Relaxed structures: Fd-3m ScNi2(111) on P42/mbc SeO2(100)

2 cells of ScNi2(111) on 1 of SeO2(100), with [10-1] along [001]; the film is strained by +4.6% and −1.6% in the plane and −0.9% along its normal. The learned potential PET-MAD placed the film on the substrate, for up to three pairs of terminations. DFT then relaxed up to 6 Å on each side of the interface, with the rest of the substrate held and the rest of the film rigid, and the same atoms of each slab alone.

The interface (24 Ni, 40 O, 12 Sc and 20 Se atoms), relaxed in r2SCAN+rVV10:
96
Lattice="5.0592 0 0 0 8.2437 0 0 0 46.08" pbc="T T F"
O 5.044 2.524 6.628
Se 5.049 2.302 8.201
O 1.252 0.961 8.387
O 3.795 0.953 8.401
O 2.537 3.682 8.56
Se 2.529 5.262 8.918
Se 2.516 1.067 9.624
O 1.21 5.241 10.127
O 2.512 7.723 10.084
O 3.812 5.259 10.172
Se 5.05 6.588 10.308
O 5.055 1.466 10.972
O 0.01 6.756 11.918
Se 5.058 1.723 12.575
O 1.27 3.013 12.636
O 3.791 3.016 12.639
O 2.53 0.502 12.924
Se 2.53 7.13 13.209
Se 2.53 3.008 13.926
O 2.53 4.624 14.211
Se 0 5.824 14.514
O 1.265 7.114 14.498
O 3.794 7.114 14.498
O 0 2.704 15.126
O 0 5.539 16.131
Se 0 2.42 16.742
O 1.265 1.13 16.758
O 3.794 1.13 16.758
O 2.53 3.619 17.046
Se 2.53 5.236 17.33
Se 2.53 1.114 18.048
O 2.53 7.741 18.333
O 1.265 5.252 18.62
O 3.794 5.252 18.62
Se 0 6.542 18.636
O 0 1.418 19.248
O 0 6.826 20.253
Se 0 1.702 20.864
O 1.265 2.992 20.88
O 3.794 2.992 20.88
O 2.53 0.502 21.168
Se 2.53 7.13 21.452
Se 2.53 3.008 22.17
O 2.518 4.606 22.514
O 1.263 7.158 22.723
Se 0.021 5.846 22.797
O 3.784 7.114 22.763
O 4.713 2.651 23.443
O 0.089 5.615 24.404
Se 4.366 3.106 24.996
O 3.613 1.705 25.691
O 0.831 2.906 25.752
Se 2.7 6.127 25.846
Se 1.29 8.15 26.172
O 3.838 6.911 26.806
O 2.255 4.958 26.959
Sc 3.758 0.715 27.341
Sc 1.268 3.315 27.63
O 0.147 1.674 28.458
Se 1 7.2 28.487
O 2.673 2.091 28.611
O 4.809 4.186 28.622
Sc 1.443 1.222 29.887
Ni 4.217 2.68 29.866
Sc 4.556 5.436 29.972
Ni 2.205 6.624 30.137
Ni 4.356 1.23 31.819
Ni 0.534 3.307 31.785
Ni 3.099 3.308 31.815
Ni 1.854 5.323 31.912
Ni 0.65 7.414 31.894
Ni 3.181 7.416 31.973
Sc 1.849 1.266 33.121
Sc 4.388 5.346 33.168
Ni 1.833 3.911 33.772
Ni 4.446 8.114 33.787
Sc 4.38 2.56 34.17
Sc 1.87 6.688 34.224
Ni 0.606 0.489 35.684
Ni 3.147 0.489 35.687
Ni 1.876 2.56 35.693
Ni 0.617 4.611 35.687
Ni 3.135 4.611 35.684
Ni 4.405 6.682 35.693
Sc 4.406 2.538 37.186
Sc 1.876 6.66 37.186
Ni 1.875 1.149 37.595
Ni 4.405 5.271 37.595
Sc 1.877 3.861 38.341
Sc 4.407 7.983 38.341
Ni 0.577 1.81 39.442
Ni 3.178 1.81 39.439
Ni 4.407 3.854 39.448
Ni 0.648 5.932 39.439
Ni 3.106 5.932 39.442
Ni 1.877 7.976 39.448

The strained slab of Fd-3m ScNi2(111) alone (24 Ni and 12 Sc atoms), relaxed in r2SCAN+rVV10:
36
Lattice="5.0592 0 0 0 8.2437 0 0 0 24" pbc="T T F"
Sc 4.426 0.005 6.937
Sc 1.897 4.127 6.937
Ni 4.426 2.682 7.423
Ni 1.897 6.803 7.423
Sc 1.897 1.291 8.032
Sc 4.426 5.413 8.032
Ni 4.426 1.256 9.346
Ni 1.897 5.378 9.346
Ni 0.644 3.33 9.355
Ni 3.15 3.33 9.355
Ni 0.62 7.452 9.355
Ni 3.174 7.452 9.355
Sc 1.897 1.252 10.916
Sc 4.427 5.374 10.916
Ni 1.896 3.985 11.324
Ni 4.426 8.107 11.324
Sc 4.427 2.578 11.781
Sc 1.897 6.7 11.781
Ni 0.627 0.513 13.259
Ni 3.168 0.514 13.262
Ni 1.897 2.584 13.268
Ni 0.638 4.636 13.262
Ni 3.157 4.635 13.259
Ni 4.427 6.706 13.268
Sc 4.427 2.563 14.761
Sc 1.898 6.685 14.761
Ni 1.896 1.174 15.17
Ni 4.426 5.296 15.17
Sc 1.898 3.885 15.917
Sc 4.428 8.007 15.917
Ni 0.598 1.834 17.018
Ni 3.199 1.835 17.015
Ni 4.428 3.879 17.023
Ni 0.67 5.957 17.015
Ni 3.128 5.956 17.018
Ni 1.899 8 17.023
